Relaxed crystal structures

Mg2ZrO3 (P63/mmc), relaxed in r2SCAN:
{"group": "P6_3/mmc", "cell": {"a": 2.987, "c": 16.399}, "sites": [["Mg", "4f", "1/3", "2/3", 0.579], ["Zr", "2c", "1/3", "2/3", 0.25], ["O", "2a", 0, 0, 0], ["O", "4e", 0, 0, 0.156]]}

Mg2ZrO3 (P63/mmc), relaxed in r2SCAN:
{"group": "P6_3/mmc", "cell": {"a": 3.014, "c": 15.696}, "sites": [["Mg", "4f", "1/3", "2/3", 0.077], ["Zr", "2b", 0, 0, 0.25], ["O", "2a", 0, 0, 0], ["O", "4f", "2/3", "1/3", 0.1516]]}

Mg2ZrO3 (R-3), relaxed in r2SCAN:
{"group": "R-3", "cell": {"a": 13.474, "c": 7.462}, "sites": [["Zr", "18f", 0.1147, 0.1306, 0.1637], ["Mg", "18f", 0.1554, 0.8953, 0.4987], ["Mg", "18f", 0.415, 0.0472, 0.5009], ["O", "18f", 0.161, 0.8907, 0.0002], ["O", "18f", 0.4172, 0.0499, -0.0063], ["O", "18f", 0.3148, 0.8034, -0.0019]]}

Mg2ZrO3 (P31m), relaxed in r2SCAN:
{"group": "P31m", "cell": {"a": 5.204, "c": 32.658}, "sites": [["O", "3c", 0.6401, 0, 0], ["Zr", "2b", "1/3", "2/3", 0.0463], ["O", "3c", 0.4044, 0, 0.0973], ["Zr", "1a", 0, 0, 0.0999], ["Zr", "2b", "1/3", "2/3", 0.1463], ["O", "3c", 0.4096, 0, 0.1955], ["Zr", "1a", 0, 0, 0.1957], ["Zr", "2b", "1/3", "2/3", 0.2456], ["O", "3c", 0.4133, 0, 0.294], ["Zr", "1a", 0, 0, 0.2909], ["Zr", "2b", "1/3", "2/3", 0.349], ["Zr", "1a", 0, 0, 0.3768], ["O", "3c", 0.3511, 0, 0.4084], ["Mg", "3c", 0.6571, 0, 0.4463], ["O", "1a", 0, 0, 0.4817], ["O", "2b", "1/3", "2/3", 0.4828], ["Mg", "3c", 0.3326, 0, 0.5204], ["O", "3c", 0.6671, 0, 0.5565], ["Mg", "1a", 0, 0, 0.5945], ["Mg", "2b", "1/3", "2/3", 0.5945], ["O", "3c", 0.3334, 0, 0.6306], ["Mg", "3c", 0.6666, 0, 0.6686], ["O", "1a", 0, 0, 0.7047], ["O", "2b", "1/3", "2/3", 0.7047], ["Mg", "3c", 0.3333, 0, 0.7427], ["O", "3c", 0.6665, 0, 0.7787], ["Mg", "1a", 0, 0, 0.8168], ["Mg", "2b", "1/3", "2/3", 0.8167], ["O", "3c", 0.3323, 0, 0.8528], ["Mg", "3c", 0.6644, 0, 0.8908], ["O", "1a", 0, 0, 0.9278], ["O", "2b", "1/3", "2/3", 0.9265], ["Mg", "3c", 0.3251, 0, 0.965]]}

Mg2ZrO3 (I-4m2), relaxed in r2SCAN:
{"group": "I-4m2", "cell": {"a": 3, "c": 172.88}, "sites": [["Zr", "4f", 0, 0.5, 0.0088], ["Zr", "4e", 0, 0, 0.5261], ["Zr", "4e", 0, 0, 0.0436], ["Zr", "4f", 0, 0.5, 0.0609], ["Zr", "4f", 0, 0.5, 0.9215], ["Zr", "4e", 0, 0, 0.0958], ["O", "4f", 0, 0.5, 0.9951], ["O", "4e", 0, 0, 0.0299], ["O", "4e", 0, 0, 0.5398], ["O", "4f", 0, 0.5, 0.9352], ["O", "4f", 0, 0.5, 0.0746], ["O", "4e", 0, 0, 0.5993], ["O", "4e", 0, 0, 0.1108], ["O", "4e", 0, 0, 0.623], ["O", "4e", 0, 0, 0.1351], ["O", "4e", 0, 0, 0.6472], ["O", "4e", 0, 0, 0.1593], ["O", "4e", 0, 0, 0.6714], ["O", "4e", 0, 0, 0.1835], ["O", "4e", 0, 0, 0.6956], ["O", "4e", 0, 0, 0.2077], ["O", "4e", 0, 0, 0.7198], ["O", "4e", 0, 0, 0.2319], ["O", "4e", 0, 0, 0.744], ["Mg", "4e", 0, 0, 0.611], ["Mg", "4e", 0, 0, 0.123], ["Mg", "4e", 0, 0, 0.6351], ["Mg", "4e", 0, 0, 0.1472], ["Mg", "4e", 0, 0, 0.6593], ["Mg", "4e", 0, 0, 0.1714], ["Mg", "4e", 0, 0, 0.6835], ["Mg", "4e", 0, 0, 0.1956], ["Mg", "4e", 0, 0, 0.7077], ["Mg", "4e", 0, 0, 0.2198], ["Mg", "4e", 0, 0, 0.7319], ["Mg", "4e", 0, 0, 0.244]]}

Mg2ZrO3 (P-4m2), relaxed in r2SCAN:
{"group": "P-4m2", "cell": {"a": 3.043, "c": 83.401}, "sites": [["Zr", "2g", 0, 0.5, 0.0146], ["Zr", "2g", 0, 0.5, 0.9564], ["Zr", "2g", 0, 0.5, 0.078], ["Zr", "2g", 0, 0.5, 0.8871], ["Zr", "2g", 0, 0.5, 0.1483], ["Zr", "2g", 0, 0.5, 0.8168], ["O", "2g", 0, 0.5, 0.9303], ["O", "2g", 0, 0.5, 0.1209], ["O", "2g", 0, 0.5, 0.8598], ["O", "2g", 0, 0.5, 0.1906], ["O", "2e", 0, 0, 0.0955], ["O", "2e", 0, 0, 0.1656], ["Mg", "2g", 0, 0.5, 0.2143], ["Mg", "2g", 0, 0.5, 0.7612], ["Mg", "2g", 0, 0.5, 0.2638], ["Mg", "2g", 0, 0.5, 0.7114], ["Mg", "2g", 0, 0.5, 0.3135], ["Mg", "2g", 0, 0.5, 0.6616], ["Mg", "2g", 0, 0.5, 0.3632], ["Mg", "2g", 0, 0.5, 0.6119], ["Mg", "2g", 0, 0.5, 0.413], ["Mg", "2g", 0, 0.5, 0.5622], ["Mg", "2g", 0, 0.5, 0.4627], ["Mg", "2g", 0, 0.5, 0.5124], ["O", "2g", 0, 0.5, 0.7863], ["O", "2g", 0, 0.5, 0.239], ["O", "2g", 0, 0.5, 0.7363], ["O", "2g", 0, 0.5, 0.2886], ["O", "2g", 0, 0.5, 0.6865], ["O", "2g", 0, 0.5, 0.3384], ["O", "2g", 0, 0.5, 0.6368], ["O", "2g", 0, 0.5, 0.3881], ["O", "2g", 0, 0.5, 0.587], ["O", "2g", 0, 0.5, 0.4378], ["O", "2g", 0, 0.5, 0.5373], ["O", "2g", 0, 0.5, 0.4876]]}

Mg2ZrO3 (I-4m2), relaxed in r2SCAN:
{"group": "I-4m2", "cell": {"a": 3.049, "c": 179.789}, "sites": [["Zr", "2a", 0, 0, 0], ["Zr", "4e", 0, 0, 0.5135], ["Zr", "4e", 0, 0, 0.0271], ["Zr", "4e", 0, 0, 0.543], ["Zr", "4e", 0, 0, 0.0591], ["Zr", "4e", 0, 0, 0.5755], ["Zr", "4e", 0, 0, 0.0917], ["O", "2b", 0, 0, 0.5], ["O", "4e", 0, 0, 0.0391], ["O", "4f", 0, 0.5, 0.0511], ["O", "4e", 0, 0, 0.5628], ["O", "4e", 0, 0, 0.0718], ["O", "4f", 0, 0.5, 0.0835], ["O", "4e", 0, 0, 0.5951], ["O", "4e", 0, 0, 0.1058], ["O", "4e", 0, 0, 0.6175], ["O", "4e", 0, 0, 0.129], ["O", "4e", 0, 0, 0.6405], ["O", "4e", 0, 0, 0.1521], ["O", "4e", 0, 0, 0.6636], ["O", "4e", 0, 0, 0.1751], ["O", "4e", 0, 0, 0.6866], ["O", "4e", 0, 0, 0.1981], ["O", "4e", 0, 0, 0.7097], ["O", "4e", 0, 0, 0.2212], ["O", "4e", 0, 0, 0.7327], ["O", "4e", 0, 0, 0.2442], ["Mg", "4e", 0, 0, 0.6061], ["Mg", "4e", 0, 0, 0.1175], ["Mg", "4e", 0, 0, 0.629], ["Mg", "4e", 0, 0, 0.1405], ["Mg", "4e", 0, 0, 0.6521], ["Mg", "4e", 0, 0, 0.1636], ["Mg", "4e", 0, 0, 0.6751], ["Mg", "4e", 0, 0, 0.1866], ["Mg", "4e", 0, 0, 0.6981], ["Mg", "4e", 0, 0, 0.2097], ["Mg", "4e", 0, 0, 0.7212], ["Mg", "4e", 0, 0, 0.2327], ["Mg", "4e", 0, 0, 0.7442]]}

Mg2ZrO3 (P-3m1), relaxed in r2SCAN:
{"group": "P-3m1", "cell": {"a": 3.013, "c": 94.472}, "sites": [["Zr", "2d", "1/3", "2/3", 0.0161], ["Zr", "2d", "1/3", "2/3", 0.9517], ["Zr", "2d", "1/3", "2/3", 0.0805], ["Zr", "2d", "1/3", "2/3", 0.8873], ["Zr", "2d", "1/3", "2/3", 0.1449], ["Zr", "2d", "1/3", "2/3", 0.8229], ["O", "1a", 0, 0, 0], ["O", "2c", 0, 0, 0.0322], ["O", "2c", 0, 0, 0.0644], ["O", "2c", 0, 0, 0.0966], ["O", "2c", 0, 0, 0.1288], ["O", "2c", 0, 0, 0.161], ["O", "2c", 0, 0, 0.1934], ["O", "2d", "1/3", "2/3", 0.7814], ["O", "2d", "1/3", "2/3", 0.2442], ["O", "2c", 0, 0, 0.2698], ["O", "2d", "1/3", "2/3", 0.7046], ["O", "2d", "1/3", "2/3", 0.3209], ["O", "2c", 0, 0, 0.3465], ["O", "2d", "1/3", "2/3", 0.6279], ["O", "2d", "1/3", "2/3", 0.3977], ["O", "2c", 0, 0, 0.4233], ["O", "2d", "1/3", "2/3", 0.5512], ["O", "2d", "1/3", "2/3", 0.4744], ["O", "1b", 0, 0, 0.5], ["Mg", "2d", "1/3", "2/3", 0.2058], ["Mg", "2c", 0, 0, 0.2314], ["Mg", "2d", "1/3", "2/3", 0.743], ["Mg", "2d", "1/3", "2/3", 0.2826], ["Mg", "2c", 0, 0, 0.3081], ["Mg", "2d", "1/3", "2/3", 0.6663], ["Mg", "2d", "1/3", "2/3", 0.3593], ["Mg", "2c", 0, 0, 0.3849], ["Mg", "2d", "1/3", "2/3", 0.5895], ["Mg", "2d", "1/3", "2/3", 0.436], ["Mg", "2c", 0, 0, 0.4616], ["Mg", "2d", "1/3", "2/3", 0.5128]]}

Mg2ZrO3 (P21/m), relaxed in r2SCAN:
{"group": "P2_1/m", "cell": {"a": 6.066, "b": 3.033, "c": 27.798, "beta": 90.31}, "sites": [["Mg", "2e", 0.1176, 0.25, 0.2395], ["Mg", "2e", 0.1224, 0.25, 0.3879], ["Mg", "2e", 0.1259, 0.25, 0.5374], ["Mg", "2e", 0.1302, 0.25, 0.687], ["Mg", "2e", 0.6196, 0.25, 0.2389], ["Mg", "2e", 0.6222, 0.25, 0.3879], ["Mg", "2e", 0.6259, 0.25, 0.5374], ["Mg", "2e", 0.6289, 0.25, 0.6871], ["Zr", "2e", 0.1318, 0.25, 0.8544], ["Zr", "2e", 0.6096, 0.25, 0.0465], ["Zr", "2e", 0.635, 0.25, 0.8532], ["Zr", "2e", 0.8802, 0.25, 0.9487], ["O", "2e", 0.1154, 0.25, 0.1688], ["O", "2e", 0.1208, 0.25, 0.3133], ["O", "2e", 0.1241, 0.25, 0.4626], ["O", "2e", 0.1277, 0.25, 0.6122], ["O", "2e", 0.1326, 0.25, 0.7624], ["O", "2e", 0.3288, 0.25, 0.0888], ["O", "2e", 0.6179, 0.25, 0.1666], ["O", "2e", 0.6202, 0.25, 0.3133], ["O", "2e", 0.6241, 0.25, 0.4626], ["O", "2e", 0.6277, 0.25, 0.6121], ["O", "2e", 0.6302, 0.25, 0.763], ["O", "2e", 0.9006, 0.25, 0.0873]]}
